Relaxed structures from a DFT study of these cases:
- the sublimation Sn2(OiPr)2Cl2(s) → Sn2(OiPr)2Cl2(g); molecular crystal, 2 formula units per primitive cell
- the sublimation 1/2 Sn2(OiPr)2Cl2(s) → SnC3ClH7O(g); molecular crystal, 2 formula units per primitive cell
- gaseous Sn2(OiPr)2Cl2 in the saturated vapor over solid Sn2(OiPr)2Cl2; molecular crystal, 2 formula units per primitive cell
- gaseous SnC3ClH7O in the saturated vapor over solid Sn2(OiPr)2Cl2; molecular crystal, 2 formula units per primitive cell
- gaseous SnC3ClH7O, the monomer of Sn2(OiPr)2Cl2; 2 formula units per primitive cell

They can include metastable forms, forms that only their symmetry keeps from distorting, and reference structures, such as a clean host or a free molecule. Many lattices were held, and may come from another functional.

The crystal (SnC3ClH7O), relaxed in rev-vdW-DF2 with the lattice free:
{"group": "P2_1/c", "cell": {"a": 9.116, "b": 10.184, "c": 6.617, "beta": 105.31}, "sites": [["C", "4e", 0.2886, 0.0451, 0.2375], ["C", "4e", 0.3627, 0.1524, 0.1385], ["C", "4e", 0.3722, 0.5849, 0.7465], ["Cl", "4e", 0.1718, 0.5818, 0.16], ["H", "4e", 0.2888, 0.0752, 0.3982], ["H", "4e", 0.3011, 0.2464, 0.1307], ["H", "4e", 0.3238, 0.6605, 0.8293], ["H", "4e", 0.3647, 0.6201, 0.5865], ["H", "4e", 0.3672, 0.1241, 0.9791], ["H", "4e", 0.4807, 0.1678, 0.2322], ["H", "4e", 0.4931, 0.5721, 0.83], ["O", "4e", 0.1302, 0.0305, 0.1218], ["Sn", "4e", 0.0271, 0.1041, 0.7965]]}

A free molecule (6 C, 2 Cl, 14 H, 2 O and 2 Sn atoms), relaxed in rev-vdW-DF2:
26
pbc="F F F"
H -0.529 2.74 -3.53
H -1.341 1.296 -2.853
H -1.209 2.795 -1.886
H 2.502 2.425 -1.225
H 1.812 3.428 -2.537
H 1.088 3.461 -0.909
H 0.529 -2.74 3.53
H 1.341 -1.296 2.853
H 1.209 -2.795 1.886
H -2.502 -2.425 1.225
H -1.812 -3.428 2.537
H -1.088 -3.461 0.909
H 1.143 1.04 -2.811
H -1.143 -1.04 2.811
Cl 1.442 1.644 2.21
Cl -1.442 -1.644 -2.21
O 0.419 0.817 -0.897
O -0.419 -0.817 0.897
Sn -0.624 1.337 0.942
Sn 0.624 -1.337 -0.942
C -0.691 2.149 -2.615
C 1.569 2.81 -1.659
C 0.691 -2.149 2.615
C -1.569 -2.81 1.659
C 0.64 1.67 -2.05
C -0.64 -1.67 2.05

A free molecule (6 C, 2 Cl, 14 H, 2 O and 2 Sn atoms), relaxed in rev-vdW-DF2:
26
pbc="F F F"
H -2.498 2.528 -2.949
H -1.301 1.238 -3.169
H -2.867 0.866 -2.393
H -3.359 1.81 -0.015
H -2.114 2.83 0.784
H -2.987 3.447 -0.628
H 2.498 -2.528 2.949
H 1.301 -1.238 3.169
H 2.867 -0.866 2.393
H 2.114 -2.83 -0.784
H 2.987 -3.447 0.628
H 3.359 -1.81 0.015
H -0.666 2.679 -1.218
H 0.666 -2.679 1.218
Cl 1.03 2.477 1.471
Cl -1.03 -2.477 -1.471
O -0.963 0.737 -0.527
O 0.963 -0.737 0.527
Sn -0.457 0.543 1.584
Sn 0.457 -0.543 -1.584
C -2.074 1.625 -2.485
C -2.551 2.539 -0.185
C 2.074 -1.625 2.485
C 2.551 -2.539 0.185
C -1.497 1.955 -1.115
C 1.497 -1.955 1.115

A free molecule (3 C, 1 Cl, 7 H, 1 O and 1 Sn atoms), relaxed in rev-vdW-DF2:
13
pbc="F F F"
H -1.598 0.86 1.486
H -2.24 -0.297 0.283
H -1.459 1.211 -0.262
H 2.047 0.126 0.691
H 0.976 1.125 1.702
H 1.099 1.459 -0.042
H -0.072 -1.089 1.23
Cl 0.261 -2.368 -3.681
O 0.024 -0.985 -0.805
Sn 1.389 -0.803 -2.259
C -1.428 0.411 0.495
C 1.079 0.653 0.712
C -0.08 -0.303 0.448

A free molecule (3 C, 1 Cl, 7 H, 1 O and 1 Sn atoms), relaxed in rev-vdW-DF2:
13
pbc="F F F"
H -1.665 -0.146 -1.276
H -0.985 1.483 -1.024
H -1.897 0.684 0.291
H -0.564 -2.167 -0.065
H -0.828 -1.346 1.502
H 0.813 -1.867 1.031
H 0.808 -0.222 -0.85
Cl 2.717 1.737 -1.507
O 0.671 0.783 0.973
Sn 2.154 2.099 0.817
C -1.19 0.518 -0.537
C -0.133 -1.453 0.654
C 0.099 -0.102 -0.01
